Relaxed surfaces of BaTe8Sc8Sn2 (Pmma)

Miller indices refer to the conventional cell with roughly a = 36.5 Å, b = 4.2 Å, c = 7.2 Å. A slab's termination, or an adsorbate's site, needn't be the most stable one. Unless it was free, the lattice is the bulk crystal's, which may come from another functional.

A (100) slab (4 Ba, 32 Sc, 8 Sn and 32 Te atoms), relaxed in r2SCAN:
76
Lattice="7.2387 0 0 0 8.4588 0 0 0 52.2948" pbc="T T F"
Ba 7.232 0 8.354
Te 4.638 0 10.211
Te 4.746 4.229 10.176
Te 1.139 2.184 10.338
Te 1.139 6.275 10.338
Sc 5.827 2.167 11.839
Sc 5.827 6.292 11.839
Sc 2.462 4.229 11.939
Sc 2.334 0 11.97
Te 7.106 0 13.608
Sn 3.531 2.103 13.637
Te 7.149 4.229 13.608
Sn 3.531 6.356 13.637
Sc 4.674 0 15.227
Sc 4.678 4.229 15.212
Sc 1.164 2.111 15.252
Sc 1.164 6.348 15.252
Te 2.288 0 17.023
Te 5.937 2.116 17.019
Te 2.293 4.229 17.013
Te 5.937 6.343 17.019
Sc 4.676 0 18.822
Sc 1.163 2.118 18.783
Sc 4.674 4.229 18.817
Sc 1.163 6.34 18.783
Te 7.131 0 20.428
Sn 3.526 2.115 20.4
Te 7.128 4.229 20.43
Sn 3.526 6.344 20.4
Sc 2.398 0 22.088
Sc 2.397 4.229 22.088
Sc 5.822 2.114 22.198
Sc 5.822 6.345 22.198
Te 1.13 2.115 23.701
Te 1.13 6.344 23.701
Te 4.695 0 23.829
Te 4.695 4.229 23.828
Ba 7.238 0 26.148
Ba 0.001 4.229 26.146
Te 2.543 0 28.467
Te 2.543 4.229 28.466
Te 6.109 2.115 28.593
Te 6.109 6.344 28.593
Sc 1.416 2.115 30.097
Sc 1.416 6.344 30.097
Sc 4.841 0 30.207
Sc 4.841 4.229 30.207
Te 0.11 0 31.865
Sn 3.713 2.114 31.895
Te 0.108 4.229 31.866
Sn 3.713 6.344 31.895
Sc 2.564 0 33.477
Sc 6.075 2.111 33.512
Sc 2.563 4.229 33.473
Sc 6.075 6.348 33.512
Te 4.946 0 35.282
Te 1.302 2.113 35.276
Te 4.951 4.229 35.272
Te 1.302 6.346 35.276
Sc 6.074 2.119 37.043
Sc 6.074 6.34 37.043
Sc 2.56 0 37.083
Sc 2.565 4.229 37.068
Te 0.089 0 38.687
Sn 3.707 2.127 38.658
Te 0.133 4.229 38.687
Sn 3.707 6.332 38.658
Sc 4.905 4.229 40.324
Sc 4.777 0 40.356
Sc 1.411 2.062 40.455
Sc 1.411 6.397 40.455
Te 6.1 2.045 41.957
Te 6.1 6.414 41.957
Te 2.493 0 42.119
Te 2.6 4.229 42.084
Ba 0.006 4.229 43.941

A (100) slab with Sc8Sn2Te8 beyond the crystal's formula (2 Ba, 24 Sc, 6 Sn and 24 Te atoms), relaxed in r2SCAN:
56
Lattice="4.2294 0 0 0 7.2387 0 0 0 65.9073" pbc="T T F"
Te 0 2.518 7.879
Te 2.115 6.14 7.993
Sc 2.115 1.38 9.365
Sc 0 4.891 9.457
Te 0 0.107 11.316
Sn 2.115 3.709 11.291
Sc 0 2.573 12.846
Sc 2.115 6.039 12.867
Te 2.115 1.299 14.698
Te 0 4.947 14.702
Sc 0 2.55 16.492
Sc 2.115 6.09 16.469
Te 0 0.109 18.125
Sn 2.115 3.714 18.08
Sc 0 4.84 19.771
Sc 2.115 1.418 19.883
Te 2.115 6.108 21.388
Te 0 2.545 21.515
Ba 0 0 23.825
Te 0 4.692 26.146
Te 2.115 1.126 26.274
Sc 2.115 5.82 27.775
Sc 0 2.394 27.886
Te 0 7.125 29.544
Sn 2.115 3.523 29.573
Sc 2.115 1.159 31.191
Sc 0 4.671 31.153
Te 0 2.287 32.954
Te 2.115 5.932 32.954
Sc 2.115 1.159 34.717
Sc 0 4.671 34.754
Sn 2.115 3.523 36.334
Te 0 7.125 36.363
Sc 0 2.394 38.022
Sc 2.115 5.82 38.133
Te 2.115 1.126 39.634
Te 0 4.692 39.762
Ba 0 0 42.082
Te 0 2.545 44.392
Te 2.115 6.108 44.519
Sc 2.115 1.418 46.025
Sc 0 4.84 46.137
Te 0 0.109 47.783
Sn 2.115 3.714 47.827
Sc 0 2.55 49.415
Sc 2.115 6.09 49.438
Te 2.115 1.299 51.209
Te 0 4.947 51.206
Sc 2.115 6.039 53.04
Sc 0 2.573 53.061
Te 0 0.107 54.591
Sn 2.115 3.709 54.616
Sc 0 4.891 56.45
Sc 2.115 1.38 56.543
Te 2.115 6.14 57.914
Te 0 2.518 58.028

A (100) slab with Te2 beyond the crystal's formula (2 Ba, 16 Sc, 4 Sn and 18 Te atoms), relaxed in r2SCAN:
40
Lattice="4.2294 0 0 0 7.2387 0 0 0 52.2948" pbc="T T F"
Te 2.115 1.307 7.931
Te 0 4.923 7.892
Sc 0 2.505 9.426
Sc 2.115 6.089 9.385
Sn 2.115 3.707 11.247
Te 0 0.097 11.295
Sc 2.115 1.381 13.032
Sc 0 4.864 12.951
Te 2.115 6.082 14.582
Te 0 2.53 14.669
Ba 0 0.026 16.965
Te 0 4.714 19.336
Te 2.115 1.133 19.462
Sc 2.115 5.834 20.961
Sc 0 2.406 21.062
Te 0 7.14 22.737
Sn 2.115 3.534 22.762
Sc 0 4.683 24.344
Sc 2.115 1.173 24.386
Te 0 2.301 26.147
Te 2.115 5.944 26.147
Sc 2.115 1.173 27.908
Sc 0 4.683 27.951
Sn 2.115 3.534 29.533
Te 0 7.14 29.558
Sc 0 2.406 31.232
Sc 2.115 5.834 31.333
Te 2.115 1.133 32.833
Te 0 4.714 32.959
Ba 0 0.026 35.329
Te 0 2.53 37.626
Te 2.115 6.082 37.713
Sc 2.115 1.381 39.262
Sc 0 4.864 39.344
Te 0 0.097 41
Sn 2.115 3.707 41.048
Sc 0 2.505 42.869
Sc 2.115 6.089 42.909
Te 2.115 1.307 44.364
Te 0 4.923 44.403
